Relaxed structures from a DFT study of CHCHCHCHCH adsorbed on Ni/Si-terminated NiSi(010) (axes b < a < c)

They can include metastable forms and reference structures, such as a clean host or a free molecule. Learned potentials proposed many of the starting structures, and made any amorphous part.

A slab (C5H5Ni40Si40), relaxed in rev-vdW-DF2 with the first 32 atoms held:
90
Lattice="11.2008 0 0 -5.6004 10.3126 0 0 0 22.5" pbc="T T F"
Ni 1.742 0.04 6
Ni 7.342 0.04 6
Si -0.473 0.931 6
Si 5.128 0.931 6
Ni 1.058 2.618 6
Ni 6.659 2.618 6
Si 3.273 3.509 6
Si 8.873 3.509 6
Ni 1.742 5.196 6
Ni 7.343 5.196 6
Si -0.473 6.087 6
Si 5.128 6.087 6
Ni 1.058 7.774 6
Ni 6.659 7.774 6
Si -2.328 8.666 6
Si 3.273 8.666 6
Si 2.328 1.647 7.682
Si 7.928 1.647 7.682
Ni -1.058 2.538 7.682
Ni 4.542 2.538 7.682
Si 0.473 4.225 7.682
Si 6.073 4.225 7.682
Ni -1.742 5.117 7.682
Ni 3.858 5.117 7.682
Si -3.273 6.803 7.682
Si 2.328 6.803 7.682
Ni -1.058 7.695 7.682
Ni 4.542 7.695 7.682
Si 0.473 9.382 7.682
Si 6.073 9.382 7.682
Ni -1.742 10.273 7.682
Ni 3.858 10.273 7.682
Ni 7.338 0.054 9.349
Si -0.443 0.921 9.331
Ni 1.059 2.623 9.342
Si 3.239 3.496 9.338
Si 8.874 3.527 9.34
Si 5.158 6.132 9.327
Ni 1.034 7.785 9.335
Si 3.247 8.668 9.333
Ni 1.751 0.064 9.379
Si 5.129 0.926 9.355
Ni 6.666 2.632 9.37
Ni 1.722 5.19 9.373
Ni 7.363 5.207 9.374
Si -0.475 6.061 9.383
Ni 6.675 7.807 9.367
Si -2.322 8.69 9.353
Ni -1.058 2.493 10.935
Ni 3.852 5.16 10.926
Si 7.946 1.643 11.026
Ni 4.526 2.528 10.973
Si 6.008 4.255 11.001
Si -3.223 6.785 11.038
Si 2.317 6.833 10.987
Ni -1.061 7.706 11.014
Ni 4.51 7.734 11.029
Si 0.494 9.384 11.045
Si 6.036 9.43 11.034
Ni 3.875 10.273 10.967
Si 2.315 1.689 11.111
Si 0.513 4.122 11.116
Ni -1.688 5.069 11.132
Ni -1.747 10.299 11.08
Ni 6.596 2.669 12.485
Ni 1.804 5.281 12.546
Ni 6.663 7.803 12.515
Ni 7.488 0.054 12.622
Si 3.365 3.604 12.648
Ni 7.29 5.231 12.552
Ni 1.05 7.818 12.572
Ni 1.698 0.055 12.677
Si 5.296 0.863 12.656
Si 8.745 3.454 12.674
Si -0.362 6.101 12.655
Si 5.144 6.066 12.66
Si -2.394 8.644 12.667
Ni 1.254 2.702 12.809
Si 3.178 8.498 12.755
Si 9.823 0.735 13.093
C 9.696 2.441 13.993
C -5.501 10.235 13.971
H 5.631 9.192 14.307
C -0.146 2.964 14.378
C 1.046 0.74 14.64
H -0.124 4.001 14.736
C 0.945 2.172 14.778
H 9.044 2.355 14.887
H 1.806 0.259 15.267
H 1.739 2.658 15.352

A slab (C5H5Ni40Si40), relaxed in rev-vdW-DF2 with the first 32 atoms held:
90
Lattice="11.2008 0 0 -5.6004 10.3126 0 0 0 22.5" pbc="T T F"
Ni 1.742 0.04 6
Ni 7.342 0.04 6
Si -0.473 0.931 6
Si 5.128 0.931 6
Ni 1.058 2.618 6
Ni 6.659 2.618 6
Si 3.273 3.509 6
Si 8.873 3.509 6
Ni 1.742 5.196 6
Ni 7.343 5.196 6
Si -0.473 6.087 6
Si 5.128 6.087 6
Ni 1.058 7.774 6
Ni 6.659 7.774 6
Si -2.328 8.666 6
Si 3.273 8.666 6
Si 2.328 1.647 7.682
Si 7.928 1.647 7.682
Ni -1.058 2.538 7.682
Ni 4.542 2.538 7.682
Si 0.473 4.225 7.682
Si 6.073 4.225 7.682
Ni -1.742 5.117 7.682
Ni 3.858 5.117 7.682
Si -3.273 6.803 7.682
Si 2.328 6.803 7.682
Ni -1.058 7.695 7.682
Ni 4.542 7.695 7.682
Si 0.473 9.382 7.682
Si 6.073 9.382 7.682
Ni -1.742 10.273 7.682
Ni 3.858 10.273 7.682
Ni 1.731 0.055 9.342
Si 5.131 0.952 9.342
Si 3.261 3.522 9.344
Si -0.435 6.077 9.325
Ni 6.634 7.776 9.33
Si -2.371 8.684 9.3
Ni 7.369 0.046 9.358
Si -0.491 0.921 9.372
Ni 1.041 2.625 9.377
Ni 6.659 2.638 9.364
Si 8.863 3.51 9.356
Ni 1.757 5.212 9.353
Ni 7.327 5.21 9.406
Si 5.123 6.087 9.354
Ni 1.091 7.786 9.384
Si 3.297 8.669 9.374
Ni -1.068 7.702 10.88
Si 2.318 1.607 11.029
Si 7.959 1.622 11.025
Ni -1.089 2.52 11.045
Ni 4.516 2.55 11.01
Si 0.419 4.251 11.01
Ni -1.736 5.141 10.997
Ni 3.883 5.121 11.042
Si -3.277 6.883 11.045
Si 6.08 9.334 10.998
Si 0.419 9.42 10.976
Ni -1.743 10.273 11.008
Si 6.033 4.245 11.085
Si 2.373 6.806 11.086
Ni 4.539 7.66 11.074
Ni 3.91 10.232 11.132
Ni 7.28 0.081 12.524
Ni 0.993 2.629 12.498
Ni 6.665 2.631 12.54
Ni 7.4 5.261 12.511
Ni 0.979 7.848 12.472
Si 3.075 3.479 12.553
Ni 1.655 5.247 12.572
Si -2.262 8.57 12.645
Ni -3.786 10.293 12.569
Si 5.172 0.924 12.667
Si 8.779 3.503 12.652
Si -0.487 6.135 12.66
Si 3.138 8.663 12.735
Si -0.383 0.848 12.761
Si 5.296 6.111 12.777
Ni 6.698 7.906 12.76
C -5.23 9.973 14.018
C 4.299 5.875 14.34
C 5.529 8.626 14.329
C 4.029 8.347 14.428
H 1.061 0.096 14.764
H 4.128 4.883 14.771
C 3.749 6.964 14.921
H 3.58 9.086 15.119
H 6.075 8.164 15.171
H 3.083 6.862 15.786

A slab (C5H5Ni40Si40), relaxed in rev-vdW-DF2 with the first 32 atoms held:
90
Lattice="11.2008 0 0 -5.6004 10.3126 0 0 0 22.5" pbc="T T F"
Ni 1.742 0.04 6
Ni 7.342 0.04 6
Si -0.473 0.931 6
Si 5.128 0.931 6
Ni 1.058 2.618 6
Ni 6.659 2.618 6
Si 3.273 3.509 6
Si 8.873 3.509 6
Ni 1.742 5.196 6
Ni 7.343 5.196 6
Si -0.473 6.087 6
Si 5.128 6.087 6
Ni 1.058 7.774 6
Ni 6.659 7.774 6
Si -2.328 8.666 6
Si 3.273 8.666 6
Si 2.328 1.647 7.682
Si 7.928 1.647 7.682
Ni -1.058 2.538 7.682
Ni 4.542 2.538 7.682
Si 0.473 4.225 7.682
Si 6.073 4.225 7.682
Ni -1.742 5.117 7.682
Ni 3.858 5.117 7.682
Si -3.273 6.803 7.682
Si 2.328 6.803 7.682
Ni -1.058 7.695 7.682
Ni 4.542 7.695 7.682
Si 0.473 9.382 7.682
Si 6.073 9.382 7.682
Ni -1.742 10.273 7.682
Ni 3.858 10.273 7.682
Si 5.156 0.936 9.318
Ni 6.674 2.625 9.348
Si 3.246 3.525 9.324
Si -0.449 6.106 9.337
Si 5.134 6.09 9.339
Ni 6.64 7.791 9.337
Si -2.366 8.671 9.33
Ni 1.716 0.042 9.397
Ni 7.366 0.04 9.353
Si -0.479 0.913 9.368
Ni 1.035 2.621 9.35
Si 8.883 3.508 9.372
Ni 1.749 5.218 9.354
Ni 7.345 5.213 9.385
Ni 1.078 7.796 9.391
Si 3.288 8.665 9.36
Si 7.964 1.606 11.029
Si 2.353 1.668 10.998
Ni 4.522 2.536 10.952
Si 0.439 4.214 11.007
Si 6.028 4.21 10.999
Ni 3.865 5.105 11.031
Ni -1.72 5.156 10.991
Ni -1.084 7.723 10.988
Ni 4.544 7.659 11.04
Si 0.425 9.425 11.006
Ni -1.736 10.294 10.969
Ni -1.064 2.503 11.077
Si 2.372 6.804 11.063
Si -3.28 6.885 11.051
Si 6.065 9.326 11.121
Ni 3.899 10.241 11.085
Ni 7.378 5.212 12.414
Ni 1.768 0.122 12.533
Ni 6.643 2.643 12.507
Ni 1.093 2.663 12.526
Ni 1.738 5.195 12.531
Ni 1.039 7.847 12.488
Ni 7.268 0.09 12.556
Si 8.781 3.502 12.602
Si 5.224 6.037 12.616
Si -0.36 6.087 12.598
Si -2.376 8.706 12.644
Si 5.128 0.944 12.676
Si 3.223 3.459 12.668
Si 3.198 8.676 12.687
Si -0.401 0.945 12.77
Ni 6.709 7.833 12.798
C 5.677 6.723 14.281
C 9.976 0.824 14.456
C 4.013 8.641 14.452
C 5.393 8.048 14.613
H 6.418 6.177 14.876
H 9.902 1.763 15.018
H 3.334 7.964 15.004
C 3.884 10.02 15.03
H 6.008 8.532 15.385
H 3.375 10.095 15.999

A slab (C5H5Ni40Si40), relaxed in rev-vdW-DF2 with the first 32 atoms held:
90
Lattice="11.2008 0 0 -5.6004 10.3126 0 0 0 22.5" pbc="T T F"
Ni 1.742 0.04 6
Ni 7.342 0.04 6
Si -0.473 0.931 6
Si 5.128 0.931 6
Ni 1.058 2.618 6
Ni 6.659 2.618 6
Si 3.273 3.509 6
Si 8.873 3.509 6
Ni 1.742 5.196 6
Ni 7.343 5.196 6
Si -0.473 6.087 6
Si 5.128 6.087 6
Ni 1.058 7.774 6
Ni 6.659 7.774 6
Si -2.328 8.666 6
Si 3.273 8.666 6
Si 2.328 1.647 7.682
Si 7.928 1.647 7.682
Ni -1.058 2.538 7.682
Ni 4.542 2.538 7.682
Si 0.473 4.225 7.682
Si 6.073 4.225 7.682
Ni -1.742 5.117 7.682
Ni 3.858 5.117 7.682
Si -3.273 6.803 7.682
Si 2.328 6.803 7.682
Ni -1.058 7.695 7.682
Ni 4.542 7.695 7.682
Si 0.473 9.382 7.682
Si 6.073 9.382 7.682
Ni -1.742 10.273 7.682
Ni 3.858 10.273 7.682
Ni 7.328 0.054 9.34
Si -0.453 0.968 9.325
Si 5.13 0.952 9.349
Ni 1.748 5.193 9.342
Ni 7.369 5.193 9.345
Si -0.449 6.095 9.345
Si 5.155 6.096 9.333
Si 3.242 8.652 9.327
Ni 1.738 0.056 9.386
Ni 1.057 2.637 9.363
Ni 6.667 2.63 9.365
Si 3.278 3.5 9.355
Si 8.904 3.496 9.394
Ni 1.056 7.8 9.384
Ni 6.666 7.788 9.357
Si -2.331 8.68 9.355
Ni 3.844 10.271 10.901
Si 7.954 1.641 11.037
Si 2.342 1.681 11.041
Si 6.044 4.237 11.005
Ni -1.685 5.134 11.033
Ni 3.873 5.112 10.986
Si -3.24 6.785 11.017
Si 2.369 6.786 11.01
Ni -1.045 7.71 11.031
Ni 4.526 7.687 11.006
Si 6 9.388 11.015
Ni -1.742 10.294 11.021
Ni -1.067 2.502 11.134
Ni 4.513 2.542 11.086
Si 0.486 4.199 11.064
Si 0.43 9.436 11.055
Ni 1.73 0.063 12.472
Ni 6.683 2.701 12.513
Ni 7.315 5.236 12.548
Ni 6.639 7.786 12.508
Ni 1.202 7.864 12.526
Ni 7.315 0.089 12.606
Ni 1.052 2.614 12.612
Ni 1.77 5.248 12.579
Si -0.315 6.152 12.636
Si -2.457 8.646 12.597
Si 5.185 0.958 12.688
Si 3.186 3.506 12.699
Si 8.806 3.563 12.654
Si 5.173 6.061 12.654
Si 3.402 8.803 12.695
Si -0.42 0.774 12.757
C 4.095 10.072 14.034
C 8.399 0.466 14.366
C 4.946 0.839 14.546
H 8.423 1.549 14.551
C 1.616 10.09 14.686
H 1.719 9.009 14.883
H 4.686 9.736 14.904
H 4.05 1.203 15.06
C 5.981 0.355 15.265
H 5.905 0.29 16.36

A slab (C5H5Ni40Si40), relaxed in rev-vdW-DF2 with the first 32 atoms held:
90
Lattice="11.2008 0 0 -5.6004 10.3126 0 0 0 22.5" pbc="T T F"
Ni 1.742 0.04 6
Ni 7.342 0.04 6
Si -0.473 0.931 6
Si 5.128 0.931 6
Ni 1.058 2.618 6
Ni 6.659 2.618 6
Si 3.273 3.509 6
Si 8.873 3.509 6
Ni 1.742 5.196 6
Ni 7.343 5.196 6
Si -0.473 6.087 6
Si 5.128 6.087 6
Ni 1.058 7.774 6
Ni 6.659 7.774 6
Si -2.328 8.666 6
Si 3.273 8.666 6
Si 2.328 1.647 7.682
Si 7.928 1.647 7.682
Ni -1.058 2.538 7.682
Ni 4.542 2.538 7.682
Si 0.473 4.225 7.682
Si 6.073 4.225 7.682
Ni -1.742 5.117 7.682
Ni 3.858 5.117 7.682
Si -3.273 6.803 7.682
Si 2.328 6.803 7.682
Ni -1.058 7.695 7.682
Ni 4.542 7.695 7.682
Si 0.473 9.382 7.682
Si 6.073 9.382 7.682
Ni -1.742 10.273 7.682
Ni 3.858 10.273 7.682
Si 5.168 0.926 9.317
Ni 1.02 2.615 9.343
Si 3.209 3.518 9.304
Si 5.147 6.143 9.333
Ni 1.054 7.785 9.336
Si -2.346 8.656 9.325
Ni 1.729 0.045 9.36
Ni 7.366 0.057 9.376
Si 10.704 0.905 9.401
Ni 6.675 2.635 9.363
Si 8.888 3.519 9.358
Ni 1.715 5.206 9.384
Ni 7.365 5.204 9.36
Si -0.471 6.051 9.372
Ni 6.663 7.812 9.374
Si 3.288 8.708 9.372
Ni 4.495 2.532 10.888
Ni 3.84 5.174 10.918
Ni -1.726 10.254 10.922
Si 2.359 1.662 10.993
Ni -1.067 2.522 11.043
Si 5.981 4.263 10.962
Si -3.221 6.775 11.018
Si 2.318 6.855 11.024
Ni -1.045 7.659 10.973
Si 0.45 9.368 11.02
Si 7.912 1.647 11.061
Si 0.511 4.136 11.118
Ni -1.697 5.07 11.15
Ni 4.517 7.767 11.055
Si -5.1 9.444 11.114
Ni 9.523 0.011 11.235
Ni 6.462 2.656 12.455
Ni 1.824 5.241 12.544
Ni 7.229 5.247 12.528
Ni 6.692 7.77 12.516
Ni 2.004 0.052 12.584
Ni 7.274 0.081 12.579
Si 3.375 3.554 12.63
Ni 1.033 7.827 12.603
Si 5.08 0.848 12.667
Ni 1.235 2.598 12.717
Si 8.616 3.491 12.67
Si -0.345 6.066 12.693
Si 5.11 6.086 12.651
Si -2.306 8.541 12.676
Si 3.151 8.644 12.725
Si 10.197 1.25 13.049
C 0.627 1.03 13.924
H 1.088 0.013 14.13
C 9.294 2.494 14.203
C 1.109 2.09 14.747
H 8.375 2.171 14.717
C -1.046 3.312 15.059
H 2.081 1.959 15.236
C 0.313 3.196 15.204
H -1.544 4.095 15.644
H 0.828 3.938 15.819
